Relaxed structures from a DFT study of these cases:
- bulk polar (Pca21) HfO2; stress-free
- bulk rock-salt TiN; stress-free
- a shorted capacitor of polar (Pca21) HfO2 (001) between Ti-ended TiN(111) electrodes; 6 cation planes thick, rock-salt TiN strained to fit the film, abrupt single-domain model

They can include metastable forms, forms that only their symmetry keeps from distorting, and reference structures, such as a clean host or a free molecule. Many lattices were held, and may come from another functional. Learned potentials proposed many of the starting structures, and made any amorphous part.

A periodic stack of film and electrode (36 Hf, 30 N, 72 O and 40 Ti atoms), relaxed in r2SCAN+rVV10 with its third lattice vector free:
178
Lattice="5.2214 0 0 0 15.0354 0 0.6332 -1.4218 24.9891" pbc="T T T"
Hf 2.613 7.735 0.031
Hf 5.218 5.08 0.057
O 3.474 1.078 0.676
O 3.489 11.044 0.69
O 0.87 11.722 0.651
O 0.848 1.744 0.822
O 3.495 6.103 0.782
O 0.885 6.692 0.781
O 4.121 13.709 1.047
O 1.498 14.15 1.041
O 1.509 9.11 1.106
O 4.114 3.712 1.158
O 1.528 4.081 1.228
O 4.137 8.7 1.221
Hf 2.859 0.09 2.411
Hf 0.262 12.749 2.391
Hf 0.278 2.75 2.521
Hf 2.893 5.066 2.508
Hf 0.273 7.724 2.505
Hf 2.898 10.075 2.464
O 2.014 11.779 3.113
O 4.604 1.049 3.156
O 2.01 1.744 3.232
O 4.644 6.042 3.231
O 2.043 6.771 3.199
O 4.626 11.074 3.157
O 3.911 13.735 3.629
O 1.297 14.123 3.627
O 3.937 8.714 3.729
O 1.326 9.125 3.692
O 3.933 3.7 3.752
O 1.332 4.118 3.773
Hf 5.149 0.067 4.935
Hf 2.54 12.761 4.918
Hf 2.531 2.75 5.039
Hf 5.145 5.058 5.05
Hf 2.545 7.746 5.003
Hf 5.146 10.081 4.974
O 3.4 1.026 5.644
O 3.385 11.057 5.635
O 0.783 11.796 5.608
O 0.773 1.764 5.696
O 3.391 6.049 5.729
O 0.777 6.791 5.661
O 4.084 8.718 6.235
O 1.476 9.13 6.234
O 4.096 13.72 6.178
O 1.484 14.132 6.168
O 4.085 3.688 6.296
O 1.477 4.122 6.309
Hf 2.873 0.052 7.439
Hf 0.269 12.742 7.433
Hf 0.258 7.749 7.483
Hf 2.887 10.088 7.486
Hf 0.294 2.728 7.554
Hf 2.903 5.083 7.579
O 2.083 1.781 8.148
O 4.659 11.028 8.108
O 2.032 11.807 8.094
O 4.623 0.998 8.167
O 4.698 6.013 8.176
O 2.008 6.811 8.185
O 3.918 13.694 8.72
O 1.323 14.122 8.704
O 4 3.66 8.818
O 1.381 4.132 8.841
O 3.937 8.692 8.756
O 1.305 9.134 8.773
Hf 5.104 -0.056 9.953
Hf 2.475 7.852 10.011
Hf 5.086 10.079 10.029
Hf 2.497 12.72 9.975
Hf 2.538 2.747 10.057
Hf 5.121 5.044 10.085
O 3.402 6.096 10.44
O 0.871 1.64 10.478
O 3.314 10.992 10.532
O 0.742 11.797 10.606
O 3.653 1.227 10.944
O 1.017 6.552 11.016
O 3.92 3.815 11.343
O 3.972 8.68 11.3
O 3.966 13.727 11.289
O 1.39 14.136 11.257
O 1.3 3.926 11.376
O 1.31 9.107 11.355
Hf 5.194 2.393 12.228
Hf 2.53 5.368 12.258
Hf 5.47 12.774 12.5
Hf 2.761 -0.048 12.594
Hf 5.333 7.784 12.64
Hf 2.85 9.98 12.614
O 4.272 6.118 12.902
O 1.617 1.533 13.053
O 4.157 11.423 13.07
O 1.564 11.458 13.409
O 4.201 1.228 13.572
O 2.986 4.145 13.854
Ti 4.078 5.85 14.889
Ti 1.377 1.228 15.026
Ti 3.999 11.824 15.021
Ti 4.06 -0.241 15.114
Ti 4.007 2.791 15.059
Ti 1.453 4.274 15.096
Ti 1.447 7.338 15.133
Ti 4.017 8.805 15.14
Ti 1.409 10.307 15.101
Ti 1.457 13.295 15.066
N 2.301 -0.223 16.228
N 4.917 1.288 16.215
N 2.266 2.751 16.16
N 4.871 4.299 16.15
N 2.317 5.786 16.176
N 4.924 7.293 16.238
N 2.287 8.831 16.248
N 4.889 10.317 16.187
N 2.309 11.783 16.214
N 4.916 13.283 16.221
Ti 0.552 -0.241 17.395
Ti 3.149 1.297 17.397
Ti 0.572 2.767 17.386
Ti 3.159 4.293 17.365
Ti 0.53 5.805 17.379
Ti 3.177 7.285 17.388
Ti 0.551 8.807 17.439
Ti 3.172 10.309 17.428
Ti 0.555 11.805 17.401
Ti 3.159 13.303 17.399
N 4.03 -0.24 18.639
N 1.412 1.264 18.632
N 4.02 2.772 18.623
N 1.421 4.287 18.607
N 4.042 5.797 18.615
N 1.429 7.304 18.633
N 1.427 13.296 18.648
N 4.03 8.803 18.67
N 1.422 10.304 18.67
N 4.039 11.807 18.656
Ti 4.895 4.267 19.834
Ti 2.296 -0.233 19.885
Ti 4.91 1.261 19.868
Ti 2.256 2.778 19.864
Ti 2.288 5.791 19.854
Ti 4.922 7.302 19.881
Ti 2.304 8.802 19.922
Ti 4.913 10.307 19.922
Ti 2.291 11.8 19.914
Ti 4.906 13.305 19.91
N 5.746 2.778 21.042
N 3.187 4.29 21.015
N 0.579 5.778 21.025
N 5.753 -0.233 21.072
N 3.121 1.267 21.083
N 3.154 7.299 21.095
N 0.548 8.808 21.102
N 3.147 10.295 21.112
N 0.588 11.808 21.137
N 3.19 13.286 21.103
Ti 4.024 2.776 22.14
Ti 1.443 4.296 22.107
Ti 4.084 5.795 22.122
Ti 3.981 -0.24 22.228
Ti 1.293 1.261 22.218
Ti 1.373 7.284 22.232
Ti 4.07 11.768 22.2
Ti 1.466 13.358 22.201
Ti 4.052 8.804 22.261
Ti 1.429 10.299 22.26
O 4.974 4.262 23.316
O 2.368 5.706 23.301
O 2.271 -0.115 23.47
O 4.724 1.369 23.499
O 2.117 2.751 23.576
O 4.734 7.206 23.589
Hf 3.119 1.254 24.914
Hf 5.793 8.67 24.94
Hf 3.212 11.253 24.945
Hf 5.819 -1.296 24.96
